Relaxed surfaces of Ba2PdCu (Pmmn)

Miller indices refer to the conventional cell with roughly a = 4.5 Å, b = 4.5 Å, c = 12.6 Å. A slab's termination, or an adsorbate's site, needn't be the most stable one. Unless it was free, the lattice is the bulk crystal's, which may come from another functional.

A (001) slab (4 Ba, 2 Cu and 2 Pd atoms), relaxed in r2SCAN:
8
Lattice="4.5356 0 0 0 4.6126 0 0 0 25.0527" pbc="T T F"
Ba 0 2.306 7.861
Cu 2.268 0 8.995
Pd 2.268 2.306 10.176
Ba 0 0 11.241
Ba 2.268 2.306 13.812
Pd 0 0 14.877
Cu 0 2.306 16.058
Ba 2.268 0 17.192

A (001) slab (4 Ba, 2 Cu and 2 Pd atoms), relaxed in r2SCAN:
8
Lattice="4.5356 0 0 0 4.6126 0 0 0 25.3294" pbc="T T F"
Ba 2.268 2.306 7.847
Pd 0 0 9.067
Cu 0 2.306 10.221
Ba 2.268 0 11.25
Ba 0 2.306 14.08
Cu 2.268 0 15.108
Pd 2.268 2.306 16.262
Ba 0 0 17.482
